Relaxed crystal structures

Tl5In(PO4)2 (P1), relaxed in r2SCAN+rVV10:
{"group": "P1", "cell": {"a": 8.266, "b": 8.183, "c": 5.014, "alpha": 90.1, "beta": 89.87, "gamma": 119.51}, "sites": [["In", "1a", 0.36, 0.268, 0.25], ["Tl", "1a", 0.7411, 0.0962, 0.2435], ["Tl", "1a", 0.9083, 0.6591, 0.2489], ["Tl", "1a", 0.6402, 0.745, 0.751], ["Tl", "1a", 0.2481, 0.911, 0.7535], ["Tl", "1a", 0.0854, 0.3361, 0.7475], ["P", "1a", 0.6582, 0.3335, 0.7554], ["P", "1a", 0.3257, 0.6567, 0.2585], ["O", "1a", 0.6448, 0.3392, 0.0674], ["O", "1a", 0.3278, 0.6588, 0.5693], ["O", "1a", 0.5247, 0.3958, 0.6345], ["O", "1a", 0.5983, 0.1305, 0.6704], ["O", "1a", 0.8594, 0.4694, 0.6714], ["O", "1a", 0.4506, 0.5756, 0.1598], ["O", "1a", 0.4053, 0.8583, 0.1534], ["O", "1a", 0.1245, 0.5309, 0.1627]]}

TlH2PO4 (Pca21), relaxed in r2SCAN+rVV10:
{"group": "Pca2_1", "cell": {"a": 13.952, "b": 4.471, "c": 6.511}, "sites": [["Tl", "4a", 0.6263, 0.7197, 0.25], ["P", "4a", 0.3791, 0.7655, 0.2146], ["O", "4a", 0.3196, 0.6241, 0.3954], ["O", "4a", 0.3132, 0.9129, 0.0596], ["O", "4a", 0.4443, 0.0147, 0.3157], ["O", "4a", 0.4422, 0.5171, 0.1327], ["H", "4a", 0.2661, 0.7522, 0.4595], ["H", "4a", 0.4419, 0.218, 0.2433]]}

Tl3PO4 (P-3), relaxed in r2SCAN+rVV10:
{"group": "P-3", "cell": {"a": 8.321, "c": 5.019}, "sites": [["Tl", "6g", 0.3483, 0.2675, 0.269], ["P", "2d", "2/3", "1/3", 0.8112], ["O", "2d", "2/3", "1/3", 0.1237], ["O", "6g", 0.5205, 0.3833, 0.7167]]}

Tl18VO4(PO4)5 (P3), relaxed in r2SCAN+rVV10:
{"group": "P3", "cell": {"a": 8.224, "c": 15.362}, "sites": [["Tl", "3d", 0.3431, 0.2566, 0.081], ["Tl", "3d", 0.3481, 0.2569, 0.4229], ["Tl", "3d", 0.347, 0.2565, 0.7528], ["Tl", "3d", 0.6498, 0.7461, 0.252], ["Tl", "3d", 0.6512, 0.7423, 0.5868], ["Tl", "3d", 0.6521, 0.7418, 0.9174], ["V", "1c", "2/3", "1/3", 0.258], ["P", "1c", "2/3", "1/3", 0.5943], ["P", "1c", "2/3", "1/3", 0.9247], ["P", "1b", "1/3", "2/3", 0.0886], ["P", "1b", "1/3", "2/3", 0.4247], ["P", "1b", "1/3", "2/3", 0.7579], ["O", "1c", "2/3", "1/3", 0.3716], ["O", "1c", "2/3", "1/3", 0.6964], ["O", "1c", "2/3", "1/3", 0.0267], ["O", "1b", "1/3", "2/3", 0.1905], ["O", "1b", "1/3", "2/3", 0.5268], ["O", "1b", "1/3", "2/3", 0.8599], ["O", "3d", 0.5045, 0.3898, 0.2228], ["O", "3d", 0.5258, 0.393, 0.5631], ["O", "3d", 0.5257, 0.3926, 0.893], ["O", "3d", 0.4729, 0.6057, 0.0568], ["O", "3d", 0.4729, 0.6055, 0.393], ["O", "3d", 0.4725, 0.6051, 0.7263]]}

Tl5(HPO3)(PO4) (P1), relaxed in r2SCAN+rVV10:
{"group": "P1", "cell": {"a": 7.705, "b": 7.974, "c": 5.182, "alpha": 97.42, "beta": 82.48, "gamma": 116.84}, "sites": [["Tl", "1a", 0.735, 0.075, 0.28], ["Tl", "1a", 0.9495, 0.5888, 0.3108], ["Tl", "1a", 0.7114, 0.7552, 0.7523], ["Tl", "1a", 0.2503, 0.885, 0.8446], ["Tl", "1a", 0.1737, 0.3139, 0.7388], ["P", "1a", 0.6501, 0.3156, 0.8441], ["P", "1a", 0.3919, 0.6599, 0.32], ["H", "1a", 0.5639, 0.3197, 0.1029], ["O", "1a", 0.3649, 0.6518, 0.6249], ["O", "1a", 0.558, 0.391, 0.6746], ["O", "1a", 0.6037, 0.107, 0.7694], ["O", "1a", 0.8701, 0.4393, 0.8526], ["O", "1a", 0.5994, 0.685, 0.2254], ["O", "1a", 0.3745, 0.8389, 0.2632], ["O", "1a", 0.2291, 0.4812, 0.1996]]}

Tl3PO4 (Imm2), relaxed in r2SCAN+rVV10:
{"group": "Imm2", "cell": {"a": 7.994, "b": 5.606, "c": 6.317}, "sites": [["P", "2a", 0, 0, 0], ["O", "4c", 0.1601, 0, 0.137], ["O", "4d", 0, 0.2292, 0.8609], ["Tl", "4c", 0.2568, 0, 0.5234], ["Tl", "2b", 0, 0.5, 0.5302]]}

Tl5Ag(PO4)2 (P1), relaxed in r2SCAN+rVV10:
{"group": "P1", "cell": {"a": 8.172, "b": 7.936, "c": 5.08, "alpha": 90.56, "beta": 90.15, "gamma": 119.04}, "sites": [["Ag", "1a", 0.385, 0.295, 0.26], ["Tl", "1a", 0.7329, 0.0861, 0.2515], ["Tl", "1a", 0.8922, 0.6643, 0.2535], ["Tl", "1a", 0.6294, 0.7435, 0.7509], ["Tl", "1a", 0.2468, 0.9367, 0.7523], ["Tl", "1a", 0.0885, 0.3473, 0.7517], ["P", "1a", 0.6532, 0.3274, 0.7695], ["P", "1a", 0.3088, 0.6727, 0.2657], ["O", "1a", 0.6639, 0.3361, 0.0772], ["O", "1a", 0.3097, 0.6711, 0.5737], ["O", "1a", 0.5002, 0.3785, 0.686], ["O", "1a", 0.5964, 0.1194, 0.6812], ["O", "1a", 0.8464, 0.4705, 0.6605], ["O", "1a", 0.4453, 0.6047, 0.1644], ["O", "1a", 0.3732, 0.881, 0.1771], ["O", "1a", 0.109, 0.5338, 0.1653]]}
